Relaxed crystal structures

LiSO3Cl (C2/m), relaxed in r2SCAN+rVV10:
{"group": "C2/m", "cell": {"a": 8.713, "b": 7.553, "c": 5.846, "beta": 93.7}, "sites": [["Li", "4g", 0, 0.1918, 0], ["S", "4i", 0.2942, 0, 0.2193], ["Cl", "4i", 0.2829, 0, 0.567], ["O", "4i", 0.1325, 0, 0.1335], ["O", "8j", 0.1271, 0.3384, 0.8308]]}

AlOCl (Pmmn), relaxed in r2SCAN+rVV10:
{"group": "Pmmn", "origin": 2, "cell": {"a": 3.611, "b": 3.142, "c": 7.786}, "sites": [["Al", "2b", 0.25, 0.75, 0.1056], ["O", "2a", 0.25, 0.25, 0.9504], ["Cl", "2a", 0.25, 0.25, 0.3203]]}

KClO3 (P21/m), relaxed in r2SCAN+rVV10:
{"group": "P2_1/m", "cell": {"a": 4.608, "b": 5.509, "c": 6.937, "beta": 112.45}, "sites": [["K", "2e", 0.3646, 0.25, 0.7122], ["Cl", "2e", 0.1148, 0.25, 0.1712], ["O", "2e", 0.4024, 0.25, 0.1211], ["O", "4f", 0.138, 0.0327, 0.3044]]}

KSO3Cl (P21/m), relaxed in r2SCAN+rVV10:
{"group": "P2_1/m", "cell": {"a": 4.89, "b": 5.432, "c": 8.369, "beta": 90.43}, "sites": [["K", "2e", 0.8266, 0.25, 0.1701], ["S", "2e", 0.4001, 0.75, 0.2097], ["Cl", "2e", 0.2457, 0.75, 0.4418], ["O", "2e", 0.6936, 0.75, 0.232], ["O", "4f", 0.2912, 0.5255, 0.1402]]}

Si2O3Cl2 (P321), relaxed in r2SCAN+rVV10:
{"group": "P321", "cell": {"a": 4.967, "c": 7.54}, "sites": [["Si", "2d", "1/3", "2/3", 0.0717], ["Cl", "2d", "1/3", "2/3", 0.3395], ["O", "3e", 0.3999, 0, 0]]}

B4O5Cl2 (C2), relaxed in r2SCAN+rVV10:
{"group": "C2", "cell": {"a": 10.082, "b": 8.15, "c": 4.646, "beta": 101.61}, "sites": [["B", "4c", 0.1237, 0, -0.0104], ["B", "4c", 0.2579, 0.2534, 0.1498], ["O", "2a", 0, 0.0632, 0], ["O", "4c", 0.2348, 0.1001, 0.041], ["O", "4c", 0.1381, 0.8397, -0.0799], ["Cl", "4c", 0.1625, 0.3375, 0.3961]]}

Si(BO3)Cl (P21), relaxed in r2SCAN+rVV10:
{"group": "P2_1", "cell": {"a": 4.614, "b": 7.813, "c": 5.758, "beta": 112.64}, "sites": [["Si", "2a", 0.9064, 0.09, 0.176], ["B", "2a", 0.3621, 0.9127, 0.0617], ["Cl", "2a", -0.0134, 0.1293, 0.5455], ["O", "2a", 0.7958, 0.2657, 1.027], ["O", "2a", 0.6535, 0.938, 0.0591], ["O", "2a", 0.2357, 0.0373, 1.16]]}

Si(BO3)Cl (Cc), relaxed in r2SCAN+rVV10:
{"group": "Cc", "cell": {"a": 4.639, "b": 10.743, "c": 8.95, "beta": 119.41}, "sites": [["Si", "4a", 0.9, 0.0855, 0.09], ["B", "4a", 0.2444, 0.0278, 0.9146], ["Cl", "4a", 0.8547, 0.2705, 0.1242], ["O", "4a", -0.0117, 0.015, 0.2658], ["O", "4a", 0.5573, 0.0304, 0.9373], ["O", "4a", 0.1907, 0.0707, 0.0423]]}

LiClO3 (C2/m), relaxed in r2SCAN+rVV10:
{"group": "C2/m", "cell": {"a": 7.981, "b": 7.16, "c": 4.871, "beta": 86.94}, "sites": [["Li", "4g", 0, 0.2034, 0], ["Cl", "4i", 0.2674, 0, 0.3555], ["O", "4i", 0.1148, 0, 0.1857], ["O", "8j", 0.365, 0.1675, 0.2705]]}
